Relaxed structures from a DFT study of interstitial O in amorphous In-Zn oxide (In:Zn = 1:2)

They can include metastable forms and reference structures, such as a clean host or a free molecule. Learned potentials proposed many of the starting structures, and made any amorphous part.

A periodic cell (In24O85Zn48), relaxed in r2SCAN:
157
Lattice="12.4378 0 0 0 12.4378 0 0 0 12.4378" pbc="T T T"
O 0.018 1.972 0.116
In 2.297 2.329 0.068
Zn 4.483 7.586 0.086
O 2.104 0.175 0.218
O 6.786 6.876 0.15
In -0.001 12.207 0.195
In 11.537 8.288 0.255
O 10.331 12.061 0.464
O 6.519 0.867 0.708
O 4.596 10.725 0.871
Zn 8.412 1.52 1.047
Zn 10.308 5.465 1.137
O 7.691 10.027 1.076
Zn 5.868 2.905 1.441
O 8.515 4.65 1.396
Zn 6.386 11.482 1.376
O 3.744 2.979 1.498
O 9.911 7.463 1.596
Zn 2.949 11.673 1.622
O 1.658 5.893 1.65
Zn 1.901 7.943 1.836
Zn 11.778 2.488 1.872
In 3.701 5.274 1.963
Zn 7.144 5.876 1.978
O 4.23 7.495 2.08
O 12.42 8.414 2.139
O 10.059 1.671 2.255
Zn 4.107 9.449 2.318
O 11.226 4.366 2.378
O 5.666 4.743 2.367
O 2.235 9.967 2.389
O 12.321 11.937 2.37
Zn 10.304 12.158 2.46
O 7.441 2.417 2.61
O 1.121 2.582 2.743
In 8.517 8.965 2.663
Zn 0.399 10.156 3.001
In 9.185 3.509 3.113
O 7.188 7.431 3.143
O 6.161 12.033 3.242
O 3.057 0.348 3.285
In 0.742 4.794 3.297
Zn 11.141 7.438 3.256
Zn 1.044 0.665 3.377
O 9.266 10.844 3.42
In 3.215 2.527 3.605
Zn 5.365 7.714 3.793
Zn 6.497 1.441 3.947
O 2.852 4.672 3.856
Zn 4.512 11.677 4.108
O 4.776 9.58 4.158
Zn 6.052 4.548 4.308
O 9.641 8 4.31
O 8.06 4.9 4.43
O 12.295 6.441 4.384
O 5.177 2.776 4.456
Zn 7.412 11.323 4.521
O 11.994 9.742 4.752
O 9.947 2.731 4.928
Zn 8.177 6.845 4.896
O 2.592 7.734 5.002
O 5.27 6.26 5.063
O 0.48 0.697 5.208
Zn 0.731 8.165 5.196
O 0.315 3.973 5.273
Zn 3.307 5.96 5.318
O 7.707 9.66 5.323
In 9.899 9.867 5.294
Zn 11.769 2.244 5.406
O 7.356 0.596 5.485
Zn 9.203 1.117 5.617
O 2.837 2.12 5.759
Zn 12.273 11.427 5.839
In 3.527 9.465 5.881
Zn 2.422 0.221 6.029
Zn 8.459 3.891 6.044
O 4.199 11.7 5.978
O 10.197 11.951 5.994
O 1.759 10.713 6.095
In 11.785 5.564 6.307
Zn 4.648 2.934 6.357
O 6.408 4.194 6.746
O 7.748 7.114 6.85
In 1.647 3.485 6.85
O 3.443 4.686 6.871
Zn 6.008 6.138 6.867
O 12.422 7.494 6.899
O 9.966 4.868 7.042
O 8.499 2.343 7.296
In 7.306 9.276 7.286
O 11.936 2.433 7.386
O 9.802 9.494 7.402
Zn 7.111 0.856 7.473
O 2.592 8.598 7.672
O 5.146 9.694 7.674
O 5.123 1.569 7.794
O 12.138 11.534 7.899
O 0.716 5.122 7.99
O 7.685 11.469 7.98
In 4.638 11.845 8.012
Zn 8.855 6.091 8.149
Zn 11.309 8.463 8.076
In 9.895 11.617 8.072
Zn 1.374 7.031 8.24
In 1.552 10.402 8.198
In 10.161 3.121 8.387
O 2.568 12.281 8.394
In 6.697 3.405 8.641
O 5.305 6.782 8.568
In 0.257 0.986 8.678
Zn 3.805 5.415 8.662
O 1.83 2.518 8.764
O 10.207 7.117 9.098
O 10.354 1.092 9.232
Zn 3.711 2.269 9.182
In 3.997 8.428 9.152
O 8.344 4.502 9.382
O 7.518 8.954 9.405
O 0.31 9.103 9.353
O 4.794 3.94 9.492
O 7.133 1.634 9.605
Zn 0.851 4.025 9.649
O 2.637 6.632 9.691
Zn 9.433 8.789 9.73
Zn 7.059 10.88 9.759
O 11.322 3.921 10.026
Zn 6.487 7.445 10.01
O 9.982 10.689 9.972
O 5.27 11.661 10.069
O 2.851 10.226 10.231
Zn 11.87 10.697 10.201
Zn 8.827 1.013 10.416
Zn 11.03 5.901 10.386
O 0.506 12.361 10.464
Zn 2.546 12.265 10.59
O 3.743 1.458 10.963
O 5.089 8.546 10.954
Zn 1.5 9.142 11.13
O 7.777 11.982 11.149
In 5.879 1.07 11.194
O 1.752 4.008 11.346
Zn 5.027 4.53 11.322
O 6.757 6.037 11.337
Zn 4.503 10.379 11.415
Zn 11.095 2.642 11.451
O 12.348 6.76 11.531
In 8.19 4.241 11.601
O 9.698 8.732 11.695
O 9.219 2.387 11.832
O 9.667 5.742 11.761
In 1.891 6.048 11.788
O 6.317 3.265 11.938
O 0.002 10.087 12.044
In 9.087 10.707 12.069
O 3.972 5.682 12.316
Zn 8.659 7.326 12.417
O 2.439 8.046 12.362

A periodic cell (In24O85Zn48), relaxed in HSE06:
157
Lattice="12.4378 0 0 0 12.4378 0 0 0 12.4378" pbc="T T T"
O 0.019 1.975 0.124
In 2.3 2.329 0.05
O 6.806 6.877 0.128
Zn 4.453 7.571 0.075
O 2.102 0.191 0.213
In 11.541 8.297 0.247
In 0.01 12.211 0.197
O 10.359 12.035 0.456
O 6.514 0.864 0.692
O 4.596 10.72 0.874
Zn 8.393 1.548 1.038
O 7.719 10.046 1.087
Zn 10.291 5.472 1.162
Zn 5.858 2.925 1.437
O 8.509 4.651 1.408
Zn 6.38 11.483 1.384
O 3.715 2.98 1.497
O 9.918 7.472 1.594
Zn 2.952 11.68 1.614
O 1.648 5.879 1.652
Zn 1.887 7.933 1.822
Zn 11.771 2.491 1.876
In 3.681 5.269 1.956
Zn 7.128 5.883 1.963
O 4.214 7.491 2.076
O 12.413 8.414 2.127
O 10.039 1.669 2.244
Zn 4.088 9.441 2.319
O 11.22 4.362 2.389
O 5.645 4.758 2.356
O 2.228 9.97 2.374
O 12.329 11.943 2.367
Zn 10.31 12.154 2.446
O 7.427 2.429 2.606
In 8.525 8.967 2.658
O 1.099 2.587 2.789
Zn 0.394 10.156 2.993
In 9.177 3.499 3.113
O 7.19 7.444 3.134
O 3.06 0.355 3.283
In 0.734 4.789 3.305
Zn 11.146 7.454 3.267
O 6.158 12.027 3.254
Zn 1.048 0.664 3.39
O 9.269 10.838 3.425
In 3.202 2.532 3.607
O 2.843 4.672 3.844
Zn 5.362 7.711 3.784
Zn 6.494 1.439 3.941
Zn 4.51 11.671 4.12
O 4.748 9.569 4.164
Zn 6.051 4.546 4.289
O 9.632 8.014 4.299
O 5.167 2.777 4.444
O 8.059 4.891 4.431
O 12.282 6.427 4.39
Zn 7.441 11.338 4.517
O 11.986 9.733 4.748
O 9.954 2.725 4.919
Zn 8.172 6.847 4.884
O 2.585 7.73 5.036
O 5.276 6.256 5.058
O 0.484 0.691 5.22
Zn 0.721 8.154 5.213
O 0.337 3.98 5.293
Zn 3.317 5.952 5.307
O 7.714 9.678 5.347
In 9.894 9.863 5.297
Zn 11.786 2.257 5.415
O 7.372 0.613 5.475
Zn 9.216 1.118 5.632
O 2.84 2.122 5.757
Zn 12.267 11.423 5.844
In 3.505 9.467 5.88
Zn 2.417 0.218 6.037
Zn 8.476 3.89 6.046
O 4.181 11.675 5.99
O 10.197 11.942 6.003
O 1.745 10.7 6.106
In 11.805 5.55 6.32
Zn 4.66 2.924 6.352
O 6.414 4.181 6.764
O 7.751 7.116 6.847
In 1.668 3.483 6.853
O 3.45 4.681 6.871
Zn 6.021 6.127 6.86
O 12.423 7.472 6.912
O 9.987 4.866 7.046
O 8.508 2.349 7.308
In 7.301 9.279 7.289
O 11.929 2.435 7.396
O 9.82 9.494 7.397
Zn 7.11 0.861 7.462
O 2.601 8.619 7.684
O 5.156 9.702 7.691
O 5.124 1.536 7.784
O 12.142 11.543 7.907
O 0.738 5.112 7.985
O 7.7 11.479 7.974
In 4.628 11.828 8.019
Zn 8.877 6.096 8.14
Zn 11.318 8.458 8.082
In 9.9 11.603 8.071
Zn 1.389 7.028 8.237
In 1.55 10.408 8.2
In 10.166 3.12 8.386
O 2.576 12.264 8.396
O 5.303 6.79 8.556
In 0.231 0.988 8.679
In 6.711 3.413 8.651
Zn 3.82 5.414 8.659
O 1.828 2.498 8.751
O 10.208 7.127 9.11
In 4.001 8.429 9.146
O 10.348 1.092 9.225
Zn 3.718 2.261 9.175
O 0.315 9.123 9.347
O 8.344 4.505 9.386
O 7.515 8.956 9.395
O 4.805 3.935 9.487
O 7.117 1.649 9.615
Zn 0.848 4.003 9.638
O 2.645 6.634 9.687
Zn 9.423 8.796 9.735
Zn 7.067 10.896 9.744
O 11.322 3.914 10.02
Zn 6.472 7.452 10.007
O 9.986 10.689 9.965
O 5.276 11.667 10.071
O 2.857 10.235 10.242
Zn 11.871 10.706 10.206
Zn 8.818 1.023 10.408
Zn 11.021 5.899 10.399
O 0.498 12.381 10.464
Zn 2.536 12.27 10.578
O 5.071 8.537 10.948
O 3.749 1.462 10.961
Zn 1.507 9.15 11.128
O 7.793 11.978 11.143
In 5.877 1.069 11.191
O 1.747 4.004 11.342
Zn 5.029 4.526 11.319
O 6.772 6.055 11.348
Zn 11.095 2.635 11.449
Zn 4.511 10.375 11.412
O 12.344 6.761 11.542
In 8.19 4.246 11.601
O 9.706 8.748 11.701
O 9.216 2.398 11.823
O 9.666 5.727 11.772
In 1.879 6.037 11.786
O 6.327 3.278 11.945
O 0.011 10.089 12.042
In 9.093 10.716 12.067
O 3.956 5.666 12.315
Zn 8.683 7.325 12.412
O 2.423 8.024 12.352

A periodic cell (In24O85Zn48, charge -1, net moment 1 μB), relaxed in r2SCAN:
157
Lattice="12.4378 0 0 0 12.4378 0 0 0 12.4378" pbc="T T T"
O 0.011 1.976 0.115
In 2.302 2.342 0.062
Zn 4.684 7.537 0.135
O 2.094 0.186 0.227
In 11.494 8.266 0.241
In 12.429 12.208 0.195
O 6.741 7.186 0.453
O 10.329 12.046 0.453
O 6.518 0.853 0.705
O 4.589 10.725 0.878
Zn 8.389 1.527 1.034
O 7.703 10.07 1.099
Zn 10.255 5.503 1.17
Zn 5.862 2.937 1.431
O 8.475 4.676 1.406
Zn 6.378 11.483 1.382
O 3.734 2.975 1.513
O 1.656 5.881 1.633
O 9.896 7.477 1.595
Zn 2.947 11.679 1.623
Zn 1.913 7.939 1.802
Zn 11.758 2.49 1.869
In 3.694 5.269 1.958
Zn 7.096 5.946 1.952
O 4.194 7.486 2.127
O 12.429 8.404 2.112
O 10.036 1.665 2.235
Zn 4.095 9.44 2.315
O 11.205 4.369 2.372
O 5.66 4.754 2.376
O 2.228 9.98 2.387
O 12.304 11.938 2.37
Zn 10.279 12.148 2.447
O 7.42 2.419 2.607
In 8.505 8.93 2.64
O 1.1 2.58 2.748
Zn 0.387 10.148 2.978
In 9.162 3.514 3.1
Zn 11.146 7.447 3.243
O 6.143 12.033 3.247
O 3.046 0.352 3.288
In 0.732 4.792 3.282
O 7.186 7.439 3.253
Zn 1.033 0.662 3.374
O 9.258 10.825 3.418
In 3.207 2.529 3.614
Zn 5.342 7.71 3.819
Zn 6.485 1.439 3.949
O 2.838 4.67 3.855
Zn 4.496 11.672 4.113
O 4.755 9.586 4.164
Zn 6.061 4.551 4.302
O 9.656 7.991 4.319
O 8.062 4.886 4.444
O 12.307 6.448 4.369
O 5.172 2.781 4.467
Zn 7.409 11.312 4.505
O 11.994 9.742 4.737
O 9.949 2.711 4.899
Zn 8.193 6.837 4.92
O 2.595 7.729 5.036
O 5.256 6.242 5.077
O 0.475 0.693 5.209
Zn 0.735 8.177 5.19
O 0.315 3.972 5.266
Zn 3.3 5.947 5.322
O 7.707 9.668 5.344
In 9.893 9.858 5.29
Zn 11.764 2.245 5.402
O 7.351 0.585 5.475
Zn 9.2 1.105 5.612
O 2.828 2.116 5.762
Zn 12.267 11.421 5.839
In 3.527 9.467 5.9
Zn 2.408 0.218 6.039
Zn 8.47 3.868 6.042
O 4.185 11.707 5.983
O 10.197 11.941 5.992
O 1.748 10.704 6.105
In 11.796 5.572 6.291
Zn 4.647 2.937 6.368
O 6.424 4.189 6.762
In 1.637 3.477 6.853
O 3.44 4.666 6.871
Zn 6.02 6.135 6.866
O 7.764 7.104 6.868
O 12.427 7.5 6.893
O 9.984 4.864 7.005
O 8.523 2.306 7.267
In 7.294 9.271 7.295
O 11.937 2.433 7.383
O 9.811 9.49 7.404
Zn 7.108 0.857 7.467
O 2.59 8.607 7.692
O 5.136 9.709 7.67
O 5.119 1.563 7.793
O 12.134 11.539 7.901
O 0.721 5.126 7.981
O 7.685 11.471 7.985
In 4.631 11.855 8.019
Zn 8.882 6.065 8.143
Zn 11.315 8.459 8.082
In 9.892 11.614 8.073
Zn 1.38 7.032 8.235
In 1.547 10.405 8.214
In 10.159 3.126 8.392
O 2.557 12.287 8.389
O 5.29 6.807 8.533
Zn 3.829 5.416 8.65
In 0.247 0.99 8.689
In 6.718 3.416 8.657
O 1.827 2.519 8.773
O 10.216 7.107 9.097
O 10.359 1.09 9.235
Zn 3.713 2.288 9.193
In 4.004 8.424 9.161
O 8.471 4.401 9.322
O 7.503 8.957 9.399
O 0.306 9.103 9.357
O 4.807 3.936 9.48
O 7.133 1.629 9.595
Zn 0.869 4.041 9.655
O 2.644 6.619 9.679
Zn 9.419 8.779 9.714
Zn 7.045 10.88 9.762
O 11.351 3.925 10.029
Zn 6.508 7.414 10.039
O 9.982 10.676 9.97
O 5.26 11.666 10.079
O 2.833 10.239 10.244
Zn 11.867 10.687 10.211
Zn 8.828 1.02 10.418
Zn 11.054 5.902 10.398
O 0.503 12.355 10.469
Zn 2.545 12.264 10.599
O 5.098 8.551 10.939
O 3.729 1.453 10.963
O 6.811 5.866 11.064
O 7.785 11.983 11.14
In 5.874 1.088 11.196
Zn 1.498 9.135 11.16
Zn 5.167 4.651 11.273
O 1.756 4.025 11.356
Zn 4.49 10.358 11.425
Zn 11.091 2.666 11.458
O 12.387 6.792 11.503
In 8.184 4.264 11.588
O 9.652 8.701 11.682
O 9.215 2.403 11.828
O 9.688 5.751 11.768
In 1.945 6.073 11.774
O 6.31 3.235 11.94
O 12.42 10.075 12.053
In 9.079 10.692 12.06
O 4.011 5.683 12.321
Zn 8.531 7.282 12.301
O 2.498 8.057 12.358

A periodic cell (In24O85Zn48, charge -1, net moment 1 μB), relaxed in HSE06:
157
Lattice="12.4378 0 0 0 12.4378 0 0 0 12.4378" pbc="T T T"
In 2.307 2.344 0.045
O 0.011 1.98 0.126
Zn 4.649 7.525 0.122
O 2.091 0.203 0.223
In 11.496 8.275 0.233
In 0.002 12.214 0.198
O 6.746 7.185 0.428
O 10.356 12.018 0.448
O 6.514 0.844 0.687
O 4.587 10.717 0.88
Zn 8.369 1.553 1.024
O 7.729 10.083 1.108
Zn 10.245 5.504 1.191
Zn 5.85 2.957 1.429
O 8.472 4.676 1.416
Zn 6.371 11.479 1.388
O 3.705 2.976 1.513
O 1.646 5.869 1.638
O 9.902 7.483 1.59
Zn 2.95 11.685 1.614
Zn 1.897 7.93 1.785
Zn 11.752 2.491 1.877
Zn 7.087 5.948 1.947
In 3.676 5.267 1.952
O 4.186 7.483 2.12
O 12.418 8.406 2.1
O 10.017 1.663 2.224
Zn 4.074 9.433 2.319
O 11.202 4.366 2.385
O 5.639 4.768 2.367
O 2.219 9.982 2.368
O 12.314 11.945 2.369
Zn 10.287 12.145 2.435
O 7.407 2.43 2.6
In 8.515 8.934 2.636
O 1.078 2.584 2.797
Zn 0.382 10.148 2.971
In 9.155 3.503 3.101
O 7.187 7.455 3.238
O 3.05 0.358 3.285
In 0.726 4.788 3.291
Zn 11.152 7.463 3.253
O 6.139 12.024 3.257
Zn 1.039 0.659 3.393
O 9.262 10.821 3.423
In 3.194 2.533 3.615
O 2.831 4.67 3.844
Zn 5.34 7.71 3.811
Zn 6.481 1.436 3.939
Zn 4.492 11.668 4.125
O 4.728 9.577 4.172
Zn 6.058 4.549 4.287
O 9.647 8.006 4.305
O 8.061 4.878 4.442
O 12.295 6.434 4.377
O 5.162 2.779 4.454
Zn 7.435 11.325 4.503
O 11.988 9.733 4.735
O 9.957 2.705 4.888
Zn 8.186 6.842 4.905
O 5.265 6.24 5.073
O 2.591 7.726 5.07
O 0.479 0.686 5.226
Zn 0.728 8.166 5.209
O 0.337 3.979 5.286
Zn 3.312 5.939 5.312
In 9.89 9.856 5.293
Zn 11.781 2.259 5.413
O 7.713 9.684 5.367
O 7.366 0.6 5.462
Zn 9.214 1.107 5.628
O 2.83 2.117 5.759
Zn 12.264 11.415 5.847
In 3.509 9.47 5.904
Zn 8.487 3.869 6.041
O 4.169 11.685 5.996
O 10.198 11.931 6.002
Zn 2.405 0.216 6.059
O 1.737 10.688 6.119
In 11.816 5.558 6.304
Zn 4.657 2.925 6.361
O 6.431 4.176 6.777
In 1.658 3.476 6.857
O 3.448 4.66 6.872
Zn 6.032 6.124 6.862
O 7.765 7.106 6.862
O 12.428 7.478 6.906
O 10.003 4.864 7.007
O 8.531 2.311 7.273
In 7.289 9.273 7.297
O 11.926 2.439 7.397
O 9.829 9.49 7.398
Zn 7.109 0.861 7.453
O 2.599 8.625 7.708
O 5.144 9.713 7.68
O 5.121 1.533 7.783
O 12.139 11.547 7.912
O 0.743 5.116 7.977
O 7.699 11.48 7.978
In 4.624 11.839 8.025
Zn 8.903 6.072 8.131
Zn 11.324 8.454 8.087
In 9.896 11.598 8.072
Zn 1.396 7.029 8.232
In 1.548 10.411 8.219
In 10.156 3.128 8.395
O 2.568 12.271 8.388
O 5.292 6.809 8.526
Zn 3.843 5.411 8.649
In 0.214 0.994 8.69
In 6.73 3.421 8.664
O 1.825 2.498 8.759
O 10.216 7.116 9.109
O 10.351 1.089 9.224
Zn 3.721 2.28 9.186
In 4.012 8.419 9.151
O 8.473 4.399 9.321
O 7.499 8.958 9.389
O 0.311 9.12 9.352
O 4.821 3.93 9.478
O 7.118 1.642 9.604
Zn 0.865 4.017 9.643
O 2.653 6.616 9.677
Zn 9.409 8.786 9.72
Zn 7.054 10.896 9.747
O 11.351 3.919 10.024
Zn 6.495 7.418 10.041
O 9.987 10.674 9.963
O 5.267 11.672 10.079
Zn 11.87 10.696 10.215
O 2.834 10.253 10.256
Zn 8.82 1.03 10.41
Zn 11.047 5.901 10.409
O 0.492 12.378 10.469
Zn 2.532 12.273 10.586
O 5.078 8.545 10.931
O 3.735 1.456 10.961
O 6.826 5.879 11.084
O 7.802 11.978 11.134
In 5.871 1.091 11.193
Zn 1.506 9.141 11.159
Zn 5.178 4.652 11.275
O 1.75 4.02 11.352
Zn 4.496 10.358 11.419
Zn 11.091 2.665 11.46
O 12.384 6.793 11.514
In 8.183 4.268 11.588
O 9.657 8.715 11.689
O 9.211 2.414 11.819
O 9.69 5.731 11.78
In 1.936 6.061 11.769
O 6.321 3.24 11.947
O 12.429 10.076 12.05
In 9.084 10.698 12.059
O 3.995 5.665 12.319
Zn 8.557 7.275 12.308
O 2.486 8.034 12.347

A periodic cell (In24O85Zn48, charge -2), relaxed in r2SCAN:
157
Lattice="12.4378 0 0 0 12.4378 0 0 0 12.4378" pbc="T T T"
O 12.426 1.976 0.097
In 2.295 2.328 0.065
O 2.076 0.183 0.245
Zn 4.797 7.49 0.162
In 11.51 8.271 0.241
In 12.418 12.213 0.188
O 6.755 7.078 0.286
O 10.326 12.056 0.447
O 6.533 0.809 0.683
O 4.584 10.71 0.877
Zn 8.362 1.535 1.014
O 7.713 10.084 1.064
Zn 10.218 5.525 1.158
O 8.452 4.682 1.427
Zn 6.373 11.468 1.401
Zn 5.825 2.929 1.462
O 3.717 2.962 1.536
O 1.641 5.887 1.64
O 9.897 7.5 1.601
Zn 2.946 11.669 1.621
Zn 1.903 7.939 1.808
Zn 11.732 2.495 1.851
Zn 7.042 5.995 1.867
In 3.673 5.265 1.957
O 4.203 7.471 2.123
O 12.426 8.416 2.118
O 10.004 1.668 2.195
O 11.187 4.38 2.345
Zn 4.088 9.417 2.299
O 5.646 4.771 2.363
O 2.227 9.983 2.41
O 12.284 11.943 2.369
Zn 10.251 12.151 2.439
O 7.386 2.412 2.607
In 8.484 8.941 2.635
O 1.077 2.576 2.737
Zn 0.374 10.16 2.977
In 9.137 3.508 3.102
O 7.189 7.429 3.246
Zn 11.139 7.465 3.25
O 3.042 0.358 3.276
In 0.715 4.784 3.265
O 6.133 12.028 3.261
Zn 1.03 0.66 3.367
O 9.234 10.823 3.414
In 3.2 2.528 3.647
O 2.826 4.664 3.848
Zn 5.349 7.696 3.82
Zn 6.48 1.442 3.975
O 4.754 9.563 4.147
Zn 4.471 11.658 4.094
Zn 6.057 4.555 4.266
O 9.64 7.986 4.323
O 12.317 6.455 4.352
O 5.173 2.8 4.502
O 8.036 4.844 4.485
Zn 7.349 11.319 4.585
O 11.968 9.734 4.725
O 9.965 2.668 4.84
Zn 8.195 6.803 4.908
O 2.585 7.713 5.028
O 5.253 6.222 5.073
O 0.48 0.679 5.203
O 0.334 3.962 5.248
Zn 0.731 8.194 5.188
Zn 3.292 5.93 5.322
In 9.867 9.857 5.286
Zn 11.764 2.239 5.369
O 7.683 9.663 5.369
O 7.312 0.599 5.511
Zn 9.185 1.089 5.608
O 2.839 2.089 5.774
Zn 12.247 11.417 5.838
In 3.511 9.452 5.881
O 4.149 11.634 5.958
O 10.191 11.92 5.986
Zn 2.402 0.196 6.074
Zn 8.43 3.831 6.094
O 1.708 10.669 6.094
In 11.832 5.577 6.267
Zn 4.693 2.937 6.427
O 3.434 4.646 6.848
In 1.635 3.447 6.855
O 6.445 4.163 6.897
O 10.016 4.873 6.908
Zn 6.017 6.122 6.859
O 7.773 7.078 6.864
O 12.427 7.513 6.891
O 8.642 2.231 7.215
O 11.959 2.416 7.349
In 7.32 9.225 7.329
O 9.772 9.483 7.404
Zn 7.089 1.018 7.562
O 2.598 8.611 7.689
O 5.166 9.687 7.672
O 5.066 1.46 7.768
O 12.114 11.528 7.907
O 0.744 5.118 7.969
O 7.657 11.518 7.996
In 4.668 11.799 7.99
Zn 8.951 6.049 8.102
Zn 11.298 8.469 8.074
In 9.851 11.631 8.07
Zn 1.361 7.046 8.246
In 1.54 10.398 8.207
In 10.214 3.138 8.353
O 2.578 12.255 8.353
O 5.23 6.791 8.488
Zn 3.77 5.407 8.639
In 0.213 0.981 8.7
O 1.798 2.475 8.78
In 6.697 3.793 8.932
Zn 3.693 2.161 9.141
O 10.239 7.113 9.099
In 4.023 8.408 9.145
O 10.38 1.099 9.253
O 8.716 4.378 9.257
O 7.479 8.889 9.449
O 0.307 9.093 9.353
O 4.607 3.86 9.467
O 7.08 1.818 9.576
Zn 0.914 4.034 9.666
O 2.609 6.63 9.689
Zn 9.404 8.751 9.739
Zn 7.047 10.848 9.752
O 9.972 10.663 9.946
O 11.418 3.921 10.037
Zn 6.487 7.276 10.146
O 5.271 11.643 10.085
O 2.843 10.238 10.247
Zn 11.855 10.678 10.2
Zn 8.782 1.148 10.35
Zn 11.003 5.859 10.411
O 6.67 5.41 10.471
O 0.515 12.332 10.465
Zn 2.55 12.239 10.603
O 5.088 8.508 10.934
O 3.718 1.409 10.968
O 7.803 12.055 11.05
In 5.877 1.086 11.175
Zn 1.505 9.151 11.157
Zn 5.013 4.542 11.271
O 1.792 4.026 11.375
Zn 4.507 10.326 11.423
Zn 11.053 2.679 11.45
O 12.341 6.744 11.537
In 8.103 4.327 11.652
O 9.689 8.759 11.698
O 9.17 2.464 11.82
O 9.603 5.806 11.764
In 1.928 6.088 11.778
O 6.241 3.21 11.994
O 12.423 10.084 12.046
In 9.064 10.75 12.016
O 3.993 5.687 12.329
Zn 8.522 7.413 12.348
O 2.458 8.065 12.369

A periodic cell (In24O85Zn48, charge -2), relaxed in HSE06:
157
Lattice="12.4378 0 0 0 12.4378 0 0 0 12.4378" pbc="T T T"
In 2.3 2.331 0.049
O 12.422 1.981 0.106
O 2.072 0.202 0.244
Zn 4.802 7.466 0.156
In 11.512 8.279 0.231
In 12.427 12.22 0.19
O 6.766 7.07 0.263
O 10.351 12.03 0.442
O 6.532 0.794 0.664
O 4.582 10.702 0.881
Zn 8.339 1.558 1.005
O 7.739 10.093 1.077
Zn 10.205 5.525 1.174
O 8.444 4.679 1.436
Zn 6.367 11.463 1.405
O 3.689 2.966 1.536
Zn 5.81 2.955 1.465
O 1.633 5.877 1.645
O 9.901 7.503 1.597
Zn 2.948 11.676 1.613
Zn 1.88 7.932 1.787
Zn 11.725 2.498 1.857
Zn 7.034 6.004 1.862
In 3.655 5.266 1.951
O 4.204 7.467 2.115
O 12.411 8.42 2.105
O 9.985 1.667 2.184
Zn 4.065 9.407 2.299
O 11.183 4.379 2.355
O 5.626 4.79 2.358
O 2.216 9.986 2.392
O 12.293 11.951 2.367
Zn 10.26 12.15 2.427
O 7.37 2.421 2.603
In 8.497 8.947 2.634
O 1.055 2.581 2.781
Zn 0.368 10.161 2.969
In 9.128 3.496 3.102
O 7.191 7.449 3.235
O 3.046 0.364 3.275
In 0.708 4.781 3.272
Zn 11.143 7.477 3.257
O 6.129 12.018 3.27
Zn 1.034 0.66 3.382
O 9.239 10.821 3.421
In 3.187 2.533 3.648
O 2.819 4.663 3.836
Zn 5.348 7.698 3.813
Zn 6.474 1.437 3.969
Zn 4.469 11.652 4.106
O 4.722 9.554 4.153
Zn 6.054 4.554 4.254
O 9.633 8.002 4.31
O 12.305 6.443 4.358
O 5.162 2.799 4.49
O 8.036 4.839 4.479
Zn 7.379 11.332 4.578
O 11.963 9.728 4.723
O 9.973 2.661 4.827
Zn 8.192 6.808 4.895
O 5.26 6.224 5.07
O 2.579 7.711 5.058
O 0.483 0.675 5.217
Zn 0.721 8.184 5.203
O 0.355 3.971 5.265
Zn 3.302 5.923 5.311
In 9.866 9.856 5.29
Zn 11.779 2.255 5.378
O 7.693 9.68 5.391
O 7.328 0.612 5.499
Zn 9.198 1.092 5.624
O 2.836 2.093 5.771
Zn 12.242 11.416 5.847
In 3.487 9.456 5.878
O 4.133 11.613 5.97
O 10.192 11.911 5.998
Zn 2.399 0.196 6.088
Zn 8.444 3.839 6.094
O 1.695 10.658 6.108
In 11.852 5.565 6.277
Zn 4.697 2.929 6.42
O 3.437 4.641 6.846
In 1.651 3.446 6.859
O 6.452 4.158 6.91
O 10.035 4.879 6.902
Zn 6.029 6.114 6.855
O 7.775 7.083 6.856
O 12.43 7.493 6.903
O 8.647 2.239 7.218
In 7.321 9.224 7.331
O 11.948 2.426 7.361
O 9.79 9.482 7.399
Zn 7.095 1.018 7.553
O 2.614 8.634 7.701
O 5.184 9.696 7.692
O 5.069 1.435 7.76
O 12.12 11.54 7.919
O 0.765 5.11 7.964
O 7.678 11.527 7.994
In 4.662 11.787 7.996
Zn 8.971 6.056 8.091
Zn 11.307 8.464 8.08
In 9.857 11.614 8.072
Zn 1.377 7.047 8.244
In 1.544 10.407 8.211
In 10.208 3.143 8.352
O 2.592 12.24 8.355
O 5.232 6.794 8.482
Zn 3.784 5.404 8.636
In 0.179 0.99 8.704
O 1.791 2.456 8.767
In 6.707 3.791 8.934
Zn 3.696 2.157 9.136
O 10.24 7.123 9.109
In 4.037 8.408 9.136
O 10.372 1.102 9.247
O 8.718 4.38 9.235
O 0.315 9.112 9.346
O 7.479 8.886 9.439
O 4.617 3.854 9.46
O 7.066 1.827 9.587
Zn 0.908 4.014 9.657
O 2.617 6.629 9.685
Zn 9.396 8.757 9.745
Zn 7.053 10.86 9.737
O 9.98 10.66 9.942
O 11.414 3.917 10.033
Zn 6.476 7.269 10.142
O 5.279 11.65 10.088
Zn 11.86 10.688 10.203
Zn 8.772 1.15 10.346
O 2.847 10.253 10.26
Zn 10.992 5.857 10.423
O 6.681 5.396 10.465
O 0.507 12.355 10.466
Zn 2.539 12.249 10.589
O 5.074 8.498 10.926
O 3.724 1.413 10.967
O 7.82 12.043 11.047
In 5.875 1.085 11.174
Zn 1.513 9.161 11.156
Zn 5.019 4.535 11.266
Zn 11.05 2.674 11.447
O 1.786 4.024 11.373
Zn 4.513 10.321 11.419
O 12.335 6.739 11.552
In 8.094 4.327 11.663
O 9.691 8.77 11.705
O 9.162 2.475 11.811
O 9.595 5.787 11.773
In 1.923 6.081 11.772
O 6.245 3.211 12.005
O 12.43 10.086 12.043
In 9.071 10.753 12.017
O 3.981 5.671 12.327
Zn 8.543 7.407 12.362
O 2.439 8.044 12.359
